Relaxed structures: Pm-3m BaSnO3(100) on C2/c Ba2ZnO3(001)

4 cells of BaSnO3(100) on 2 of Ba2ZnO3(001), with [011] along [100]; the film is strained by −0.5% and −2.9% in the plane and +1.3% along its normal. The learned potential PET-MAD placed the film on the substrate, for up to three pairs of terminations. DFT then relaxed up to 6 Å on each side of the interface, with the rest of the substrate held and the rest of the film rigid, and the same atoms of each slab alone.

The interface (44 Ba, 96 O, 20 Sn and 12 Zn atoms), relaxed in r2SCAN+rVV10:
172
Lattice="5.8028 0 0 0 11.3282 0 0 0 51.2" pbc="T T F"
O 0.705 4.355 6.527
O 3.606 10.02 6.527
Ba 3.178 4.28 6.842
Ba 0.277 9.944 6.842
O 2.915 1.947 7.69
O 0.014 7.611 7.69
Zn 3.253 0.021 7.859
Ba 0.329 2.322 7.901
Zn 0.351 5.685 7.859
Ba 3.23 7.986 7.901
O 4.865 4.572 9.019
O 2.006 5.615 8.985
O 1.963 10.236 9.019
O 4.907 11.279 8.985
Zn 3.605 5.649 10.104
Zn 0.703 11.313 10.104
Ba 3.586 2.306 10.289
Ba 0.684 7.97 10.289
O 0.956 1.919 10.501
O 3.857 7.583 10.501
Ba 0.692 4.479 11.211
Ba 3.593 10.143 11.211
O 3.439 4.546 11.746
O 0.537 10.21 11.746
O 3.748 1.118 12.608
O 0.846 6.782 12.608
Ba 0.7 1.177 13.12
Ba 3.602 6.841 13.12
O 0.402 3.725 13.843
O 3.303 9.389 13.843
Ba 3.605 3.339 14.091
Ba 0.704 9.003 14.091
Zn 0.693 5.641 14.223
Zn 3.594 11.305 14.223
O 2.332 1.077 15.31
O 2.332 5.631 15.31
O 5.234 6.741 15.31
O 5.234 11.295 15.31
Zn 3.972 5.641 16.397
Zn 1.07 11.305 16.397
Ba 1.06 3.339 16.53
Ba 3.961 9.003 16.53
O 4.263 3.725 16.777
O 1.361 9.389 16.777
Ba 3.964 1.177 17.5
Ba 1.063 6.841 17.5
O 0.917 1.118 18.013
O 3.818 6.782 18.013
O 1.226 4.546 18.875
O 4.127 10.21 18.875
Ba 3.974 4.3 19.325
Ba 1.119 10.371 19.369
Ba 4.009 8.18 20.235
O 1.02 7.653 20.296
Zn 1.116 5.746 20.432
O 3.756 1.777 20.64
Ba 1.14 2.623 20.974
Zn 3.991 11.273 21.126
O 5.507 4.82 21.419
O 2.461 4.842 21.519
O 2.612 9.947 21.637
O 5.49 10.131 21.654
Zn 1.083 8.781 21.941
Zn 4.018 5.445 22.267
O 1.08 2.721 23.75
Ba 1.09 0.008 23.826
Ba 3.982 2.735 23.829
Ba 1.1 5.701 23.845
O 1.068 8.393 23.833
Ba 3.993 8.868 23.83
O 3.974 0.237 23.92
O 4.009 6.19 23.913
O 2.57 4.333 25.716
O 5.432 4.357 25.73
Sn 1.084 2.918 25.843
O 2.53 9.99 25.848
O 5.466 10.018 25.848
Sn 3.985 0.112 25.942
Sn 3.99 5.79 25.934
Sn 1.083 8.562 25.937
O 2.526 1.52 26.015
O 5.423 1.54 26.011
O 2.507 7.151 26.059
O 5.437 7.181 26.089
O 3.985 0.033 28.005
Ba 1.082 0.114 27.999
Ba 3.984 2.926 27.993
O 1.085 3.027 27.967
O 3.979 5.662 28.002
Ba 1.082 5.763 28.018
Ba 3.983 8.59 28.019
O 1.09 8.674 28.02
O 2.537 1.522 30.045
O 5.439 1.515 30.045
Sn 3.984 0.096 30.085
Sn 1.084 2.939 30.066
O 2.532 4.349 30.115
O 5.433 4.343 30.112
Sn 3.984 5.754 30.085
O 2.538 7.179 30.056
O 5.437 7.174 30.053
Sn 1.083 8.603 30.083
O 2.532 10.019 30.118
O 5.429 10.01 30.115
Ba 1.083 0.099 32.162
O 3.985 0.099 32.162
O 1.083 2.932 32.162
Ba 3.985 2.932 32.162
Ba 1.083 5.764 32.162
O 3.985 5.764 32.162
O 1.083 8.596 32.162
Ba 3.985 8.596 32.162
Sn 3.985 0.099 34.249
O 2.534 1.516 34.249
O 5.435 1.516 34.249
Sn 1.083 2.932 34.249
O 2.534 4.348 34.249
O 5.435 4.348 34.249
Sn 3.985 5.764 34.249
O 2.534 7.18 34.249
O 5.435 7.18 34.249
Sn 1.083 8.596 34.249
O 2.534 10.012 34.249
O 5.435 10.012 34.249
Ba 1.083 0.099 36.337
O 3.985 0.099 36.337
O 1.083 2.932 36.337
Ba 3.985 2.932 36.337
Ba 1.083 5.764 36.337
O 3.985 5.764 36.337
O 1.083 8.596 36.337
Ba 3.985 8.596 36.337
Sn 3.985 0.099 38.425
O 2.534 1.516 38.425
O 5.435 1.516 38.425
Sn 1.083 2.932 38.425
O 2.534 4.348 38.425
O 5.435 4.348 38.425
Sn 3.985 5.764 38.425
O 2.534 7.18 38.425
O 5.435 7.18 38.425
Sn 1.083 8.596 38.425
O 2.534 10.012 38.425
O 5.435 10.012 38.425
Ba 1.082 0.098 40.483
O 3.985 0.099 40.507
O 1.083 2.931 40.507
Ba 3.984 2.93 40.483
Ba 1.082 5.762 40.483
O 3.985 5.763 40.507
O 1.083 8.595 40.507
Ba 3.984 8.594 40.483
Sn 3.986 0.098 42.601
O 2.534 1.513 42.581
O 5.437 1.513 42.582
Sn 1.085 2.93 42.601
O 2.535 4.345 42.582
O 5.436 4.345 42.581
Sn 3.986 5.762 42.601
O 2.534 7.177 42.581
O 5.437 7.177 42.582
Sn 1.085 8.594 42.601
O 2.535 10.009 42.582
O 5.436 10.009 42.581
Ba 1.086 0.099 44.562
Ba 3.987 2.931 44.562
Ba 1.086 5.763 44.562
Ba 3.987 8.595 44.562
O 3.986 0.096 44.66
O 1.084 2.928 44.66
O 3.986 5.76 44.66
O 1.084 8.592 44.66

The strained slab of Pm-3m BaSnO3(100) alone (20 Ba, 60 O and 20 Sn atoms), relaxed in r2SCAN+rVV10:
100
Lattice="5.8028 0 0 0 11.3282 0 0 0 32" pbc="T T F"
O 2.536 1.506 6.641
O 5.438 1.506 6.64
O 2.536 4.338 6.64
O 5.438 4.338 6.641
O 2.536 7.17 6.641
O 5.438 7.17 6.64
O 2.536 10.002 6.64
O 5.438 10.002 6.641
Sn 3.987 0.09 6.675
Sn 1.085 2.922 6.675
Sn 3.987 5.754 6.675
Sn 1.085 8.586 6.675
Ba 1.085 0.09 8.669
O 3.987 0.09 8.712
O 1.085 2.922 8.712
Ba 3.987 2.922 8.669
Ba 1.085 5.755 8.669
O 3.987 5.754 8.712
O 1.085 8.586 8.712
Ba 3.987 8.586 8.669
Sn 3.986 0.091 10.797
O 2.536 1.506 10.788
O 5.437 1.506 10.788
Sn 1.085 2.923 10.797
O 2.536 4.338 10.788
O 5.437 4.339 10.788
Sn 3.986 5.755 10.797
O 2.536 7.171 10.788
O 5.437 7.17 10.788
Sn 1.085 8.587 10.797
O 2.536 10.003 10.788
O 5.437 10.003 10.788
Ba 1.085 0.091 12.873
O 3.986 0.091 12.873
O 1.085 2.923 12.873
Ba 3.986 2.923 12.873
Ba 1.085 5.756 12.873
O 3.986 5.756 12.873
O 1.085 8.588 12.873
Ba 3.986 8.588 12.873
Sn 3.986 0.091 14.961
O 2.535 1.507 14.961
O 5.437 1.507 14.961
Sn 1.085 2.923 14.961
O 2.535 4.339 14.961
O 5.437 4.339 14.961
Sn 3.986 5.756 14.961
O 2.535 7.171 14.961
O 5.437 7.171 14.961
Sn 1.085 8.588 14.961
O 2.535 10.004 14.961
O 5.437 10.004 14.961
Ba 1.085 0.091 17.049
O 3.986 0.091 17.049
O 1.085 2.923 17.049
Ba 3.986 2.923 17.049
Ba 1.085 5.756 17.049
O 3.986 5.756 17.049
O 1.085 8.588 17.049
Ba 3.986 8.588 17.049
Sn 3.986 0.091 19.136
O 2.535 1.507 19.136
O 5.437 1.507 19.136
Sn 1.085 2.923 19.136
O 2.535 4.339 19.136
O 5.437 4.339 19.136
Sn 3.986 5.756 19.136
O 2.535 7.171 19.136
O 5.437 7.171 19.136
Sn 1.085 8.588 19.136
O 2.535 10.004 19.136
O 5.437 10.004 19.136
Ba 1.083 0.09 21.195
O 3.986 0.091 21.218
O 1.085 2.923 21.218
Ba 3.985 2.922 21.195
Ba 1.083 5.754 21.195
O 3.986 5.755 21.218
O 1.085 8.587 21.218
Ba 3.985 8.586 21.195
Sn 3.987 0.089 23.312
O 2.536 1.505 23.292
O 5.438 1.505 23.293
Sn 1.086 2.921 23.312
O 2.537 4.337 23.293
O 5.437 4.337 23.292
Sn 3.987 5.754 23.312
O 2.536 7.169 23.292
O 5.438 7.169 23.293
Sn 1.086 8.586 23.312
O 2.537 10.001 23.293
O 5.437 10.001 23.292
Ba 1.087 0.091 25.273
Ba 3.989 2.923 25.273
Ba 1.087 5.755 25.273
Ba 3.989 8.587 25.273
O 3.987 0.088 25.371
O 1.085 2.92 25.371
O 3.987 5.752 25.371
O 1.085 8.584 25.371
